Relaxed surfaces of MnAl2O4 (Fd-3m)

Miller indices refer to the conventional cell with roughly a = 8.2 Å. A slab's termination, or an adsorbate's site, needn't be the most stable one. Unless it was free, the lattice is the bulk crystal's, which may come from another functional.

A (311) slab with H2O added as an adsorbate (24 Al, 2 H, 12 Mn and 49 O atoms), relaxed in r2SCAN+U with the first 27 atoms held:
87
Lattice="10.0538 0 0 3.3513 11.1149 0 0 0 21.7052" pbc="T T F"
O 6.843 0.986 6.312
Al 6.227 5.725 6.298
O 6.929 4.187 6.367
O 7.674 6.607 6.398
O 9.385 9.211 6.367
O 0.809 1.256 6.611
O 2.62 6.815 6.646
Mn 8.851 1.657 6.653
O 1.635 4.016 6.72
Mn 10.714 7.592 6.705
O 3.456 9.604 6.845
Mn 5.805 2.508 7.097
Al 2.206 2.291 7.209
Al 3.027 5.097 7.171
Al 8.403 5.067 7.241
O 4.838 6.138 7.209
Al 10.247 10.543 7.208
Al 3.964 7.93 7.258
Mn 7.726 8.553 7.257
Al 4.789 10.791 7.278
O 3.004 0.622 7.423
O 3.89 3.39 7.53
O 5.686 8.854 7.708
O 9.148 3.481 7.795
O 9.934 5.929 7.816
O 8.455 0.269 8.085
O 11.14 8.958 8.133
Al 10.784 4.285 8.351
Al 12.639 9.857 8.616
O 1.687 2.714 8.945
O 2.459 5.112 8.907
O 7.709 5.303 8.916
O 9.464 10.745 8.905
Mn 4.175 0.233 9.009
O 6.78 2.485 8.97
O 3.592 8.201 9.041
O 4.262 10.643 9.069
Mn 5.815 5.854 9.191
O 8.529 8.052 9.212
Al 8.294 3.525 9.528
Al 7.534 0.755 9.605
Al 3.234 3.536 9.563
Al 9.221 6.325 9.591
Al 5.161 9.083 9.587
Al 10.131 9.096 9.676
O 9.87 4.574 10.001
Mn 2.559 6.787 10.032
O 4.137 1.993 10.122
Mn 0.84 1.269 10.193
O 4.807 4.436 10.166
O 10.711 7.328 10.225
O 11.637 10.163 10.242
O 8.956 1.885 10.301
O 5.921 7.486 10.329
O 6.7 9.892 10.257
Al 5.8 2.793 10.606
Al 7.666 8.326 10.902
O 6.625 1.264 11.137
O 7.297 3.698 11.089
O 2.674 3.771 11.439
O 8.532 6.696 11.409
O 9.308 9.117 11.43
O 4.467 9.282 11.619
O 2.031 0.902 11.768
Al 3.599 1.824 11.91
Mn 10.74 4.083 11.933
Al 4.258 4.68 11.894
O 3.596 6.49 11.882
Al 10.171 7.524 11.948
Al 8.196 2.046 12.001
Al 5.229 7.62 11.997
Al 6.165 10.347 11.981
Mn 12.585 10.066 12.119
O 4.883 3.062 12.365
Mn 7.951 5.011 12.453
O 6.68 8.608 12.498
Mn 9.587 10.94 12.541
O 4.224 0.249 12.575
O 5.765 5.816 12.731
O 10.855 5.993 12.736
O 9.096 3.358 12.835
O 11.6 8.353 12.786
O 8.228 0.501 12.902
Al 2.298 6.816 13.154
H 5.525 5.827 13.673
O 3.33 6.404 14.483
H 3.053 6.385 15.399

A (311) slab with H2O added as an adsorbate (24 Al, 2 H, 12 Mn and 49 O atoms), relaxed in r2SCAN+U with the first 27 atoms held:
87
Lattice="10.0538 0 0 3.3513 11.1149 0 0 0 21.7052" pbc="T T F"
O 6.843 0.986 6.312
Al 6.227 5.725 6.298
O 6.929 4.187 6.367
O 7.674 6.607 6.398
O 9.385 9.211 6.367
O 0.809 1.256 6.611
O 2.62 6.815 6.646
Mn 8.851 1.657 6.653
O 1.635 4.016 6.72
Mn 10.714 7.592 6.705
O 3.456 9.604 6.845
Mn 5.805 2.508 7.097
Al 2.206 2.291 7.209
Al 3.027 5.097 7.171
Al 8.403 5.067 7.241
O 4.838 6.138 7.209
Al 10.247 10.543 7.208
Al 3.964 7.93 7.258
Mn 7.726 8.553 7.257
Al 4.789 10.791 7.278
O 3.004 0.622 7.423
O 3.89 3.39 7.53
O 5.686 8.854 7.708
O 9.148 3.481 7.795
O 9.934 5.929 7.816
O 8.455 0.269 8.085
O 11.14 8.958 8.133
Al 10.775 4.284 8.347
Al 12.635 9.865 8.616
O 1.678 2.72 8.947
O 2.444 5.112 8.908
O 7.704 5.297 8.909
O 9.468 10.745 8.897
Mn 4.186 0.25 9.006
O 6.77 2.471 8.954
O 3.587 8.21 9.044
O 4.257 10.641 9.074
Mn 5.821 5.838 9.228
O 8.547 8.052 9.16
Al 8.28 3.527 9.523
Al 5.164 9.086 9.548
Al 7.528 0.758 9.602
Al 3.206 3.547 9.608
Al 9.217 6.321 9.629
Al 10.142 9.098 9.7
Mn 2.479 6.816 9.938
O 9.87 4.576 10.003
O 4.104 1.99 10.127
Mn 0.819 1.284 10.183
O 4.777 4.427 10.155
O 11.653 10.165 10.246
O 8.941 1.894 10.302
O 5.909 7.539 10.293
O 6.666 9.912 10.256
O 10.674 7.349 10.363
Al 5.774 2.77 10.588
Al 7.638 8.35 10.77
O 6.604 1.248 11.117
O 7.267 3.681 11.059
O 8.433 6.704 11.332
O 9.226 9.191 11.353
O 2.674 3.764 11.495
O 1.99 0.913 11.764
O 4.513 9.251 11.767
Al 3.556 1.861 11.921
Al 4.391 4.708 11.934
O 3.524 6.497 11.921
Al 8.158 2.091 11.998
Mn 10.681 4.1 11.956
Al 5.307 7.53 12.02
Al 6.127 10.368 11.985
Al 9.883 7.627 12.146
Mn 12.604 10.134 12.129
O 4.906 3.036 12.353
Mn 7.699 5.048 12.469
O 6.759 8.595 12.509
Mn 9.552 10.97 12.548
O 4.172 0.265 12.6
O 5.728 5.832 12.568
O 9.013 3.431 12.834
O 10.736 6.021 12.825
Al 2.114 6.921 12.8
O 11.521 8.473 12.819
O 8.209 0.544 12.9
H 7.812 8.298 13.292
O 8.824 8.06 13.679
H 8.812 7.527 14.476

A (311) slab with H2O added as an adsorbate (24 Al, 2 H, 12 Mn and 49 O atoms), relaxed in r2SCAN+U with the first 27 atoms held:
87
Lattice="10.0538 0 0 3.3513 11.1149 0 0 0 21.7052" pbc="T T F"
O 6.843 0.986 6.312
Al 6.227 5.725 6.298
O 6.929 4.187 6.367
O 7.674 6.607 6.398
O 9.385 9.211 6.367
O 0.809 1.256 6.611
O 2.62 6.815 6.646
Mn 8.851 1.657 6.653
O 1.635 4.016 6.72
Mn 10.714 7.592 6.705
O 3.456 9.604 6.845
Mn 5.805 2.508 7.097
Al 2.206 2.291 7.209
Al 3.027 5.097 7.171
Al 8.403 5.067 7.241
O 4.838 6.138 7.209
Al 10.247 10.543 7.208
Al 3.964 7.93 7.258
Mn 7.726 8.553 7.257
Al 4.789 10.791 7.278
O 3.004 0.622 7.423
O 3.89 3.39 7.53
O 5.686 8.854 7.708
O 9.148 3.481 7.795
O 9.934 5.929 7.816
O 8.455 0.269 8.085
O 11.14 8.958 8.133
Al 10.784 4.285 8.351
Al 12.639 9.857 8.615
O 1.686 2.714 8.945
O 2.459 5.112 8.907
O 7.709 5.303 8.916
O 9.465 10.745 8.905
Mn 4.175 0.233 9.009
O 6.78 2.486 8.97
O 3.591 8.201 9.041
O 4.262 10.643 9.068
Mn 5.815 5.853 9.191
O 8.53 8.051 9.212
Al 8.293 3.526 9.528
Al 7.534 0.756 9.604
Al 3.234 3.536 9.562
Al 9.221 6.325 9.592
Al 5.161 9.084 9.586
Al 10.131 9.096 9.676
O 9.87 4.574 10.001
Mn 2.559 6.788 10.031
O 4.137 1.994 10.122
Mn 0.839 1.269 10.192
O 4.806 4.436 10.166
O 10.711 7.328 10.226
O 11.638 10.163 10.242
O 8.955 1.885 10.301
O 5.921 7.487 10.326
O 6.701 9.891 10.256
Al 5.8 2.793 10.607
Al 7.666 8.326 10.902
O 6.625 1.264 11.136
O 7.297 3.698 11.09
O 2.674 3.767 11.439
O 8.533 6.696 11.41
O 9.309 9.116 11.431
O 4.467 9.282 11.615
O 2.029 0.902 11.767
Al 3.597 1.827 11.908
Mn 10.74 4.085 11.933
Al 4.258 4.679 11.893
O 3.596 6.488 11.882
Al 10.172 7.524 11.949
Al 8.196 2.047 12.001
Al 5.23 7.622 11.994
Al 6.164 10.348 11.98
Mn 12.584 10.067 12.119
O 4.883 3.062 12.366
Mn 7.953 5.011 12.454
O 6.68 8.609 12.498
Mn 9.586 10.942 12.54
O 4.223 0.251 12.573
O 5.77 5.82 12.728
O 10.857 5.995 12.737
O 9.097 3.358 12.835
O 11.603 8.354 12.784
O 8.227 0.503 12.902
Al 2.301 6.819 13.156
H 5.527 5.838 13.667
O 3.337 6.417 14.483
H 3.064 6.397 15.399

A (311) slab with NH3 added as an adsorbate (24 Al, 3 H, 12 Mn, 1 N and 48 O atoms), relaxed in r2SCAN+U with the first 27 atoms held:
88
Lattice="10.0538 0 0 3.3513 11.1149 0 0 0 21.7052" pbc="T T F"
O 6.843 0.986 6.312
Al 6.227 5.725 6.298
O 6.929 4.187 6.367
O 7.674 6.607 6.398
O 9.385 9.211 6.367
O 0.809 1.256 6.611
O 2.62 6.815 6.646
Mn 8.851 1.657 6.653
O 1.635 4.016 6.72
Mn 10.714 7.592 6.705
O 3.456 9.604 6.845
Mn 5.805 2.508 7.097
Al 2.206 2.291 7.209
Al 3.027 5.097 7.171
Al 8.403 5.067 7.241
O 4.838 6.138 7.209
Al 10.247 10.543 7.208
Al 3.964 7.93 7.258
Mn 7.726 8.553 7.257
Al 4.789 10.791 7.278
O 3.004 0.622 7.423
O 3.89 3.39 7.53
O 5.686 8.854 7.708
O 9.148 3.481 7.795
O 9.934 5.929 7.816
O 8.455 0.269 8.085
O 11.14 8.958 8.133
Al 10.777 4.285 8.346
Al 12.637 9.863 8.61
O 6.778 2.474 8.948
O 1.68 2.72 8.946
O 2.447 5.108 8.908
O 7.708 5.299 8.913
O 9.47 10.744 8.9
Mn 4.187 0.242 8.995
O 3.585 8.209 9.04
O 4.253 10.645 9.069
Mn 5.819 5.846 9.211
O 8.551 8.056 9.188
Al 8.287 3.527 9.518
Al 7.533 0.757 9.594
Al 3.215 3.543 9.598
Al 9.214 6.324 9.635
Al 5.151 9.09 9.58
Al 10.139 9.097 9.705
Mn 2.482 6.816 9.924
O 9.872 4.575 10.003
O 4.112 1.986 10.118
O 4.788 4.423 10.145
Mn 0.827 1.279 10.181
O 6.679 9.919 10.246
O 11.646 10.165 10.244
O 8.949 1.892 10.301
O 5.923 7.529 10.281
O 10.682 7.348 10.367
Al 5.778 2.772 10.573
Al 7.64 8.356 10.816
O 6.609 1.253 11.103
O 7.274 3.675 11.054
O 8.449 6.7 11.367
O 9.247 9.183 11.393
O 2.687 3.748 11.489
O 4.483 9.255 11.66
O 1.994 0.909 11.767
Al 3.558 1.867 11.911
Mn 10.694 4.074 11.943
Al 4.412 4.705 11.925
O 3.556 6.489 11.905
Al 8.162 2.091 11.99
Al 5.319 7.533 12.003
Al 6.134 10.359 11.971
Al 9.918 7.599 12.14
Mn 12.609 10.128 12.107
O 4.92 3.032 12.345
Mn 7.695 5.031 12.467
O 6.713 8.623 12.487
Mn 9.543 11.003 12.519
O 4.178 0.272 12.597
O 5.746 5.828 12.564
O 9.016 3.427 12.836
O 10.793 5.98 12.799
Al 2.154 6.898 12.794
O 11.56 8.45 12.84
O 8.199 0.536 12.892
H 8.006 8.223 13.635
N 8.96 7.896 13.893
H 8.895 7.054 14.457
H 9.422 8.595 14.467

A (311) slab with NH3 added as an adsorbate (24 Al, 3 H, 12 Mn, 1 N and 48 O atoms), relaxed in r2SCAN+U with the first 27 atoms held:
88
Lattice="10.0538 0 0 3.3513 11.1149 0 0 0 21.7052" pbc="T T F"
O 6.843 0.986 6.312
Al 6.227 5.725 6.298
O 6.929 4.187 6.367
O 7.674 6.607 6.398
O 9.385 9.211 6.367
O 0.809 1.256 6.611
O 2.62 6.815 6.646
Mn 8.851 1.657 6.653
O 1.635 4.016 6.72
Mn 10.714 7.592 6.705
O 3.456 9.604 6.845
Mn 5.805 2.508 7.097
Al 2.206 2.291 7.209
Al 3.027 5.097 7.171
Al 8.403 5.067 7.241
O 4.838 6.138 7.209
Al 10.247 10.543 7.208
Al 3.964 7.93 7.258
Mn 7.726 8.553 7.257
Al 4.789 10.791 7.278
O 3.004 0.622 7.423
O 3.89 3.39 7.53
O 5.686 8.854 7.708
O 9.148 3.481 7.795
O 9.934 5.929 7.816
O 8.455 0.269 8.085
O 11.14 8.958 8.133
Al 10.782 4.282 8.347
Al 12.64 9.859 8.603
O 2.452 5.115 8.903
O 7.71 5.3 8.914
O 9.46 10.746 8.903
Mn 4.148 0.207 9.03
O 6.787 2.468 8.957
O 1.687 2.722 8.95
O 3.579 8.208 9.039
O 4.249 10.645 9.076
Mn 5.817 5.845 9.205
O 8.545 8.062 9.207
Al 8.297 3.521 9.522
Al 7.536 0.759 9.594
Al 3.223 3.548 9.602
Al 9.203 6.318 9.6
Al 5.137 9.097 9.643
Al 10.124 9.106 9.67
O 9.874 4.579 9.999
Mn 2.547 6.791 9.966
O 4.132 1.986 10.116
O 4.804 4.417 10.146
Mn 0.858 1.273 10.196
O 11.632 10.155 10.238
O 8.969 1.884 10.292
O 10.711 7.331 10.289
O 5.924 7.509 10.283
O 6.664 9.918 10.322
Al 5.799 2.771 10.582
Al 7.624 8.366 10.869
O 6.638 1.248 11.127
O 7.299 3.667 11.067
O 8.485 6.698 11.382
O 9.271 9.146 11.418
O 2.688 3.838 11.461
O 4.448 9.194 11.624
O 2.041 0.936 11.772
Al 3.63 1.795 11.897
Mn 10.712 4.075 11.923
Al 4.395 4.688 11.925
Al 8.2 2.079 11.984
O 3.539 6.495 11.986
Al 5.333 7.496 12.008
Al 10.008 7.555 11.957
Mn 12.609 10.087 12.058
Al 6.1 10.324 12.16
O 4.911 3.018 12.347
Mn 7.713 5.035 12.483
O 6.715 8.56 12.504
Mn 9.598 10.958 12.534
O 4.247 0.25 12.616
O 5.743 5.785 12.552
O 9.058 3.409 12.834
O 10.741 6.017 12.802
O 11.489 8.434 12.842
O 8.284 0.516 12.885
Al 2.137 6.893 12.877
H 1.168 0.019 14.1
N 5.346 10.542 14.082
H 5.155 9.697 14.607
H 6.088 11.042 14.563

A (311) slab with NH3 added as an adsorbate (24 Al, 3 H, 12 Mn, 1 N and 48 O atoms), relaxed in r2SCAN+U with the first 27 atoms held:
88
Lattice="10.0538 0 0 3.3513 11.1149 0 0 0 21.7052" pbc="T T F"
O 6.843 0.986 6.312
Al 6.227 5.725 6.298
O 6.929 4.187 6.367
O 7.674 6.607 6.398
O 9.385 9.211 6.367
O 0.809 1.256 6.611
O 2.62 6.815 6.646
Mn 8.851 1.657 6.653
O 1.635 4.016 6.72
Mn 10.714 7.592 6.705
O 3.456 9.604 6.845
Mn 5.805 2.508 7.097
Al 2.206 2.291 7.209
Al 3.027 5.097 7.171
Al 8.403 5.067 7.241
O 4.838 6.138 7.209
Al 10.247 10.543 7.208
Al 3.964 7.93 7.258
Mn 7.726 8.553 7.257
Al 4.789 10.791 7.278
O 3.004 0.622 7.423
O 3.89 3.39 7.53
O 5.686 8.854 7.708
O 9.148 3.481 7.795
O 9.934 5.929 7.816
O 8.455 0.269 8.085
O 11.14 8.958 8.133
Al 10.787 4.287 8.342
Al 12.641 9.855 8.612
O 1.68 2.715 8.944
O 2.448 5.11 8.907
O 7.715 5.306 8.926
O 9.467 10.746 8.897
Mn 4.174 0.234 9.005
O 6.784 2.478 8.957
O 3.585 8.202 9.041
O 4.257 10.639 9.07
Mn 5.816 5.86 9.22
O 8.548 8.045 9.218
Al 8.286 3.526 9.517
Al 7.538 0.761 9.602
Al 3.232 3.537 9.573
Al 9.229 6.321 9.605
Al 5.151 9.08 9.607
Al 10.13 9.116 9.663
O 9.879 4.578 9.999
Mn 2.582 6.778 10.037
O 4.127 1.985 10.109
O 4.789 4.426 10.144
Mn 0.842 1.257 10.177
O 11.644 10.163 10.243
O 8.966 1.901 10.305
O 10.723 7.313 10.276
O 5.935 7.518 10.313
O 6.688 9.913 10.254
Al 5.781 2.781 10.593
Al 7.649 8.353 10.881
O 6.625 1.261 11.117
O 7.291 3.675 11.07
O 9.287 9.178 11.393
O 2.676 3.714 11.457
O 8.561 6.716 11.453
O 4.469 9.245 11.649
O 2.002 0.901 11.77
Mn 10.732 3.952 11.833
Al 3.566 1.865 11.9
Al 4.376 4.735 11.924
O 3.477 6.448 11.914
Al 10.105 7.632 11.933
Al 8.183 2.106 11.995
Al 6.158 10.351 11.99
Al 5.308 7.549 12.052
Mn 12.594 10.099 12.116
O 4.906 3.055 12.339
Mn 7.664 5.064 12.466
O 6.723 8.629 12.49
Mn 9.56 11.001 12.547
O 4.201 0.284 12.579
O 5.732 5.83 12.559
O 9.069 3.468 12.819
O 11.498 8.375 12.793
O 8.236 0.551 12.892
O 10.876 5.965 12.938
Al 2.385 6.975 13.224
H 10.406 5.651 13.719
N 3.326 6.928 14.727
H 4.149 6.36 14.859
H 3.095 7.392 15.591

A (311) slab with NH3 added as an adsorbate (24 Al, 3 H, 12 Mn, 1 N and 48 O atoms), relaxed in r2SCAN+U with the first 27 atoms held:
88
Lattice="10.0538 0 0 3.3513 11.1149 0 0 0 21.7052" pbc="T T F"
O 6.843 0.986 6.312
Al 6.227 5.725 6.298
O 6.929 4.187 6.367
O 7.674 6.607 6.398
O 9.385 9.211 6.367
O 0.809 1.256 6.611
O 2.62 6.815 6.646
Mn 8.851 1.657 6.653
O 1.635 4.016 6.72
Mn 10.714 7.592 6.705
O 3.456 9.604 6.845
Mn 5.805 2.508 7.097
Al 2.206 2.291 7.209
Al 3.027 5.097 7.171
Al 8.403 5.067 7.241
O 4.838 6.138 7.209
Al 10.247 10.543 7.208
Al 3.964 7.93 7.258
Mn 7.726 8.553 7.257
Al 4.789 10.791 7.278
O 3.004 0.622 7.423
O 3.89 3.39 7.53
O 5.686 8.854 7.708
O 9.148 3.481 7.795
O 9.934 5.929 7.816
O 8.455 0.269 8.085
O 11.14 8.958 8.133
Al 10.782 4.284 8.348
Al 12.64 9.858 8.613
O 1.681 2.716 8.949
O 2.449 5.11 8.91
O 7.707 5.303 8.914
O 9.467 10.744 8.905
Mn 4.177 0.24 9.005
O 6.778 2.474 8.96
O 3.589 8.205 9.042
O 4.26 10.639 9.074
Mn 5.814 5.845 9.203
O 8.541 8.057 9.204
Al 8.288 3.528 9.526
Al 7.536 0.759 9.602
Al 3.214 3.543 9.597
Al 9.214 6.321 9.598
Al 5.168 9.079 9.574
Al 10.135 9.101 9.675
O 9.869 4.577 9.999
Mn 2.556 6.788 10.01
O 4.119 1.989 10.124
Mn 0.835 1.27 10.192
O 4.789 4.427 10.152
O 11.644 10.161 10.244
O 8.953 1.893 10.308
O 10.709 7.33 10.258
O 5.925 7.511 10.295
O 6.69 9.906 10.255
Al 5.784 2.776 10.59
Al 7.661 8.342 10.874
O 6.619 1.256 11.124
O 7.278 3.688 11.068
O 8.509 6.699 11.396
O 9.295 9.137 11.418
O 2.677 3.751 11.487
O 4.478 9.244 11.696
O 2.008 0.894 11.776
Al 3.568 1.853 11.912
Mn 10.688 4.1 11.933
Al 4.382 4.718 11.918
O 3.516 6.485 11.913
Al 8.175 2.087 12.002
Al 5.319 7.542 12.01
Al 10.093 7.54 11.956
Al 6.155 10.339 11.988
Mn 12.596 10.097 12.107
O 4.904 3.046 12.36
Mn 7.702 5.056 12.483
O 6.727 8.61 12.488
Mn 9.565 10.963 12.531
O 4.201 0.268 12.593
O 5.704 5.835 12.637
O 9.026 3.427 12.847
O 10.795 6.015 12.795
O 11.536 8.404 12.828
O 8.225 0.528 12.902
Al 2.221 6.866 13.04
H 4.102 6.259 14.609
N 3.128 6.527 14.778
H 2.687 5.772 15.299
H 3.131 7.344 15.382

A (311) slab (24 Al, 12 Mn and 48 O atoms), relaxed in r2SCAN+U with the first 27 atoms held:
84
Lattice="10.0538 0 0 3.3513 11.1149 0 0 0 21.7052" pbc="T T F"
O 6.843 0.986 6.312
Al 6.227 5.725 6.298
O 6.929 4.187 6.367
O 7.674 6.607 6.398
O 9.385 9.211 6.367
O 0.809 1.256 6.611
O 2.62 6.815 6.646
Mn 8.851 1.657 6.653
O 1.635 4.016 6.72
Mn 10.714 7.592 6.705
O 3.456 9.604 6.845
Mn 5.805 2.508 7.097
Al 2.206 2.291 7.209
Al 3.027 5.097 7.171
Al 8.403 5.067 7.241
O 4.838 6.138 7.209
Al 10.247 10.543 7.208
Al 3.964 7.93 7.258
Mn 7.726 8.553 7.257
Al 4.789 10.791 7.278
O 3.004 0.622 7.423
O 3.89 3.39 7.53
O 5.686 8.854 7.708
O 9.148 3.481 7.795
O 9.934 5.929 7.816
O 8.455 0.269 8.085
O 11.14 8.958 8.133
Al 10.78 4.281 8.348
Al 12.639 9.861 8.611
O 2.448 5.111 8.911
O 7.709 5.302 8.914
O 9.468 10.744 8.902
Mn 4.179 0.246 9.004
O 6.777 2.473 8.957
O 1.681 2.718 8.95
O 3.585 8.204 9.043
O 4.256 10.641 9.073
Mn 5.818 5.844 9.22
O 8.551 8.056 9.198
Al 8.287 3.525 9.525
Al 7.536 0.759 9.6
Al 3.215 3.544 9.607
Al 9.212 6.317 9.599
Al 5.157 9.085 9.59
Al 10.136 9.108 9.674
O 9.873 4.578 10.002
Mn 2.554 6.789 9.983
O 4.116 1.991 10.125
Mn 0.837 1.272 10.192
O 4.781 4.431 10.159
O 6.687 9.915 10.248
O 11.647 10.158 10.244
O 8.955 1.89 10.299
O 10.715 7.331 10.284
O 5.923 7.522 10.292
Al 5.784 2.771 10.591
Al 7.646 8.355 10.85
O 6.619 1.249 11.118
O 7.281 3.679 11.065
O 8.49 6.706 11.382
O 9.278 9.153 11.406
O 2.681 3.756 11.495
O 4.48 9.236 11.677
O 2.008 0.894 11.774
Al 3.57 1.854 11.918
Mn 10.696 4.073 11.939
Al 4.412 4.706 11.944
Al 8.176 2.085 11.994
O 3.525 6.476 11.997
Al 5.353 7.54 12.032
Al 10.021 7.564 11.957
Al 6.163 10.346 11.99
Mn 12.617 10.12 12.106
O 4.917 3.033 12.355
Mn 7.713 5.04 12.492
O 6.74 8.623 12.48
Mn 9.565 10.978 12.549
O 4.204 0.271 12.588
O 5.754 5.824 12.554
O 9.037 3.418 12.832
O 10.742 6.02 12.801
O 11.497 8.437 12.83
O 8.228 0.528 12.889
Al 2.138 6.895 12.906
